Relaxed structures: Fr2NaLiSe2

A uniaxial stress strained Fr2NaLiSe2 along [100]. Positive strain is tensile. The atoms and the rest of the lattice relaxed, so that the only stress is the imposed one.

Fr2NaLiSe2 (P-4m2), relaxed in HSE06 (VASP):
{"group": "P-4m2", "cell": {"a": 4.899, "c": 8.227}, "sites": [["Fr", "2g", 0, 0.5, 0.3432], ["Li", "1a", 0, 0, 0], ["Na", "1b", 0.5, 0.5, 0], ["Se", "2g", 0, 0.5, 0.822]]}

Fr2NaLiSe2 (P-4m2), -3% uniaxial strain along [100], relaxed in HSE06 (VASP):
{"group": "Pmm2", "cell": {"a": 4.751, "b": 4.925, "c": 8.357}, "sites": [["Fr", "1b", 0, 0.5, 0.3437], ["Fr", "1c", 0.5, 0, 0.6585], ["Li", "1a", 0, 0, 0.0031], ["Na", "1d", 0.5, 0.5, 0.0001], ["Se", "1b", 0, 0.5, 0.8194], ["Se", "1c", 0.5, 0, 0.1751]]}

Fr2NaLiSe2 (P-4m2), -3% uniaxial strain along [100], relaxed in PBEsol (VASP):
{"group": "Pmm2", "cell": {"a": 4.692, "b": 4.858, "c": 8.218}, "sites": [["Fr", "1b", 0, 0.5, 0.3484], ["Fr", "1c", 0.5, 0, 0.6533], ["Li", "1a", 0, 0, 0.0024], ["Na", "1d", 0.5, 0.5, 0.0007], ["Se", "1b", 0, 0.5, 0.8155], ["Se", "1c", 0.5, 0, 0.1797]]}

Fr2NaLiSe2 (P-4m2), -3% uniaxial strain along [100], relaxed in r2SCAN (VASP):
{"group": "Pmm2", "cell": {"a": 4.745, "b": 4.917, "c": 8.341}, "sites": [["Fr", "1b", 0, 0.5, 0.3476], ["Fr", "1c", 0.5, 0, 0.6537], ["Li", "1a", 0, 0, 0.002], ["Na", "1d", 0.5, 0.5, 0.0013], ["Se", "1b", 0, 0.5, 0.8209], ["Se", "1c", 0.5, 0, 0.1745]]}

Fr2NaLiSe2 (P-4m2), -1.5% uniaxial strain along [100], relaxed in HSE06 (VASP):
{"group": "Pmm2", "cell": {"a": 4.825, "b": 4.918, "c": 8.261}, "sites": [["Fr", "1b", 0, 0.5, 0.3434], ["Fr", "1c", 0.5, 0, 0.6569], ["Li", "1a", 0, 0, 0.0017], ["Na", "1d", 0.5, 0.5, 0.0005], ["Se", "1b", 0, 0.5, 0.8209], ["Se", "1c", 0.5, 0, 0.1767]]}

Fr2NaLiSe2 (P-4m2), -1.5% uniaxial strain along [100], relaxed in PBEsol (VASP):
{"group": "Pmm2", "cell": {"a": 4.765, "b": 4.849, "c": 8.154}, "sites": [["Fr", "1b", 0, 0.5, 0.347], ["Fr", "1c", 0.5, 0, 0.6539], ["Li", "1a", 0, 0, 0.0013], ["Na", "1d", 0.5, 0.5, 0.0003], ["Se", "1b", 0, 0.5, 0.8172], ["Se", "1c", 0.5, 0, 0.1803]]}

Fr2NaLiSe2 (P-4m2), -1.5% uniaxial strain along [100], relaxed in r2SCAN (VASP):
{"group": "Pmm2", "cell": {"a": 4.819, "b": 4.906, "c": 8.276}, "sites": [["Fr", "1b", 0, 0.5, 0.3464], ["Fr", "1c", 0.5, 0, 0.6543], ["Li", "1a", 0, 0, 0.0011], ["Na", "1d", 0.5, 0.5, 0.0005], ["Se", "1b", 0, 0.5, 0.8226], ["Se", "1c", 0.5, 0, 0.1752]]}

Fr2NaLiSe2 (P-4m2), +1.5% uniaxial strain along [100], relaxed in HSE06 (VASP):
{"group": "Pmm2", "cell": {"a": 4.892, "b": 4.972, "c": 8.161}, "sites": [["Fr", "1b", 0, 0.5, 0.3417], ["Fr", "1c", 0.5, 0, 0.6595], ["Li", "1a", 0, 0, 0.0017], ["Na", "1d", 0.5, 0.5, 0.9999], ["Se", "1b", 0, 0.5, 0.8215], ["Se", "1c", 0.5, 0, 0.1757]]}

Fr2NaLiSe2 (P-4m2), +1.5% uniaxial strain along [100], relaxed in PBEsol (VASP):
{"group": "Pmm2", "cell": {"a": 4.824, "b": 4.91, "c": 8.043}, "sites": [["Fr", "1b", 0, 0.5, 0.3454], ["Fr", "1c", 0.5, 0, 0.6553], ["Li", "1a", 0, 0, 0.0016], ["Na", "1d", 0.5, 0.5, 0.0003], ["Se", "1b", 0, 0.5, 0.8181], ["Se", "1c", 0.5, 0, 0.1794]]}

Fr2NaLiSe2 (P-4m2), +1.5% uniaxial strain along [100], relaxed in r2SCAN (VASP):
{"group": "Pmm2", "cell": {"a": 4.879, "b": 4.965, "c": 8.17}, "sites": [["Fr", "1b", 0, 0.5, 0.3454], ["Fr", "1c", 0.5, 0, 0.6557], ["Li", "1a", 0, 0, 0.0003], ["Na", "1d", 0.5, 0.5, 0.0008], ["Se", "1b", 0, 0.5, 0.8233], ["Se", "1c", 0.5, 0, 0.1746]]}

Fr2NaLiSe2 (P-4m2), +3% uniaxial strain along [100], relaxed in HSE06 (VASP):
{"group": "Pmm2", "cell": {"a": 4.879, "b": 5.045, "c": 8.109}, "sites": [["Fr", "1b", 0, 0.5, 0.3417], ["Fr", "1c", 0.5, 0, 0.6606], ["Li", "1a", 0, 0, 0.004], ["Na", "1d", 0.5, 0.5, 0.9993], ["Se", "1b", 0, 0.5, 0.8204], ["Se", "1c", 0.5, 0, 0.174]]}

Fr2NaLiSe2 (P-4m2), +3% uniaxial strain along [100], relaxed in PBEsol (VASP):
{"group": "Pmm2", "cell": {"a": 4.812, "b": 4.982, "c": 7.995}, "sites": [["Fr", "1b", 0, 0.5, 0.3451], ["Fr", "1c", 0.5, 0, 0.6562], ["Li", "1a", 0, 0, 0.0034], ["Na", "1d", 0.5, 0.5, 0.0004], ["Se", "1b", 0, 0.5, 0.8171], ["Se", "1c", 0.5, 0, 0.1779]]}

Fr2NaLiSe2 (P-4m2), +3% uniaxial strain along [100], relaxed in r2SCAN (VASP):
{"group": "Pmm2", "cell": {"a": 4.865, "b": 5.039, "c": 8.121}, "sites": [["Fr", "1b", 0, 0.5, 0.3448], ["Fr", "1c", 0.5, 0, 0.6565], ["Li", "1a", 0, 0, 0.0036], ["Na", "1d", 0.5, 0.5, 0.0005], ["Se", "1b", 0, 0.5, 0.822], ["Se", "1c", 0.5, 0, 0.1727]]}

Fr2NaLiSe2 (P-4m2), +3% uniaxial strain along [100], other dimensions held, relaxed in HSE06 (VASP):
{"group": "Pmm2", "cell": {"a": 4.898, "b": 5.045, "c": 8.235}, "sites": [["Fr", "1b", 0, 0.5, 0.3404], ["Fr", "1c", 0.5, 0, 0.6633], ["Li", "1a", 0, 0, 0.0034], ["Na", "1d", 0.5, 0.5, 0.9987], ["Se", "1b", 0, 0.5, 0.8215], ["Se", "1c", 0.5, 0, 0.1727]]}

Fr2NaLiSe2 (P-4m2), +3% uniaxial strain along [100], other dimensions held, relaxed in PBEsol (VASP):
{"group": "Pmm2", "cell": {"a": 4.837, "b": 4.982, "c": 8.095}, "sites": [["Fr", "1b", 0, 0.5, 0.3437], ["Fr", "1c", 0.5, 0, 0.6581], ["Li", "1a", 0, 0, 0.003], ["Na", "1d", 0.5, 0.5, 0.9998], ["Se", "1b", 0, 0.5, 0.818], ["Se", "1c", 0.5, 0, 0.1775]]}

Fr2NaLiSe2 (P-4m2), +3% uniaxial strain along [100], other dimensions held, relaxed in r2SCAN (VASP):
{"group": "Pmm2", "cell": {"a": 4.892, "b": 5.039, "c": 8.23}, "sites": [["Fr", "1b", 0, 0.5, 0.3431], ["Fr", "1c", 0.5, 0, 0.6589], ["Li", "1a", 0, 0, 0.0033], ["Na", "1d", 0.5, 0.5, 0.9999], ["Se", "1b", 0, 0.5, 0.8229], ["Se", "1c", 0.5, 0, 0.1719]]}
